Relaxed crystal structures

Ca6GaN5 (P63/mcm), relaxed in r2SCANh:
{"group": "P6_3/mcm", "cell": {"a": 6.279, "c": 12.126}, "sites": [["Ca", "12k", 0.4103, 0, 0.1229], ["Ga", "2a", 0, 0, 0.25], ["N", "4d", "1/3", "2/3", 0], ["N", "6g", 0.7041, 0, 0.25]]}

GaN (F-43m), relaxed in r2SCANh:
{"group": "F-43m", "cell": {"a": 4.486}, "sites": [["Ga", "4a", 0, 0, 0], ["N", "4c", 0.25, 0.25, 0.25]]}

GaN (Fm-3m), relaxed in r2SCANh:
{"group": "Fm-3m", "cell": {"a": 4.202}, "sites": [["Ga", "4a", 0, 0, 0], ["N", "4b", 0.5, 0.5, 0.5]]}

CaN2 (I4/mmm), relaxed in r2SCANh:
{"group": "I4/mmm", "cell": {"a": 3.604, "c": 5.973}, "sites": [["Ca", "2a", 0, 0, 0], ["N", "4e", 0, 0, 0.3947]]}

GaN (P3m1), relaxed in r2SCANh:
{"group": "P3m1", "cell": {"a": 3.175, "c": 85.31}, "sites": [["Ga", "1a", 0, 0, 0], ["N", "1a", 0, 0, 0.0228], ["Ga", "1b", "1/3", "2/3", 0.0303], ["N", "1b", "1/3", "2/3", 0.0531], ["Ga", "1a", 0, 0, 0.0606], ["N", "1a", 0, 0, 0.0834], ["Ga", "1b", "1/3", "2/3", 0.0909], ["N", "1b", "1/3", "2/3", 0.1136], ["Ga", "1a", 0, 0, 0.1211], ["N", "1a", 0, 0, 0.1439], ["Ga", "1b", "1/3", "2/3", 0.1514], ["N", "1b", "1/3", "2/3", 0.1742], ["Ga", "1a", 0, 0, 0.1817], ["N", "1a", 0, 0, 0.2045], ["Ga", "1b", "1/3", "2/3", 0.212], ["N", "1b", "1/3", "2/3", 0.2348], ["Ga", "1a", 0, 0, 0.2423], ["N", "1a", 0, 0, 0.2651], ["Ga", "1b", "1/3", "2/3", 0.2726], ["N", "1b", "1/3", "2/3", 0.2954], ["Ga", "1a", 0, 0, 0.3029], ["N", "1a", 0, 0, 0.3256], ["Ga", "1b", "1/3", "2/3", 0.3331], ["N", "1b", "1/3", "2/3", 0.3559], ["Ga", "1a", 0, 0, 0.3634], ["N", "1a", 0, 0, 0.3862], ["Ga", "1b", "1/3", "2/3", 0.3937], ["N", "1b", "1/3", "2/3", 0.4165], ["Ga", "1a", 0, 0, 0.424], ["N", "1a", 0, 0, 0.4468], ["Ga", "1b", "1/3", "2/3", 0.4543], ["N", "1b", "1/3", "2/3", 0.4771], ["Ga", "1a", 0, 0, 0.4846], ["N", "1a", 0, 0, 0.5074], ["Ga", "1b", "1/3", "2/3", 0.5148], ["N", "1b", "1/3", "2/3", 0.5376], ["Ga", "1c", "2/3", "1/3", 0.5452], ["N", "1c", "2/3", "1/3", 0.568], ["Ga", "1a", 0, 0, 0.5755], ["N", "1a", 0, 0, 0.5983], ["Ga", "1b", "1/3", "2/3", 0.6058], ["N", "1b", "1/3", "2/3", 0.6286], ["Ga", "1c", "2/3", "1/3", 0.6361], ["N", "1c", "2/3", "1/3", 0.6589], ["Ga", "1a", 0, 0, 0.6665], ["N", "1a", 0, 0, 0.6893], ["Ga", "1b", "1/3", "2/3", 0.6968], ["N", "1b", "1/3", "2/3", 0.7196], ["Ga", "1c", "2/3", "1/3", 0.7271], ["N", "1c", "2/3", "1/3", 0.7499], ["Ga", "1a", 0, 0, 0.7574], ["N", "1a", 0, 0, 0.7802], ["Ga", "1b", "1/3", "2/3", 0.7878], ["N", "1b", "1/3", "2/3", 0.8106], ["Ga", "1c", "2/3", "1/3", 0.8181], ["N", "1c", "2/3", "1/3", 0.8409], ["Ga", "1a", 0, 0, 0.8484], ["N", "1a", 0, 0, 0.8712], ["Ga", "1b", "1/3", "2/3", 0.8787], ["N", "1b", "1/3", "2/3", 0.9015], ["Ga", "1c", "2/3", "1/3", 0.9091], ["N", "1c", "2/3", "1/3", 0.9319], ["Ga", "1a", 0, 0, 0.9394], ["N", "1a", 0, 0, 0.9622], ["Ga", "1b", "1/3", "2/3", 0.9697], ["N", "1b", "1/3", "2/3", 0.9925]]}

CaGa4N4 (P-3m1), relaxed in r2SCANh:
{"group": "P-3m1", "cell": {"a": 3.186, "c": 12.665}, "sites": [["Ca", "1a", 0, 0, 0], ["N", "2d", "1/3", "2/3", 0.1265], ["Ga", "2d", "2/3", "1/3", 0.1945], ["N", "2d", "2/3", "1/3", 0.3414], ["Ga", "2c", 0, 0, 0.4028]]}

CaGa6N6 (P-3m1), relaxed in r2SCANh:
{"group": "P-3m1", "cell": {"a": 3.181, "c": 17.9}, "sites": [["Ca", "1a", 0, 0, 0], ["N", "2d", "1/3", "2/3", 0.0895], ["Ga", "2d", "2/3", "1/3", 0.1378], ["N", "2d", "2/3", "1/3", 0.2418], ["Ga", "2d", "1/3", "2/3", 0.2836], ["N", "2d", "1/3", "2/3", 0.3876], ["Ga", "2c", 0, 0, 0.4313]]}
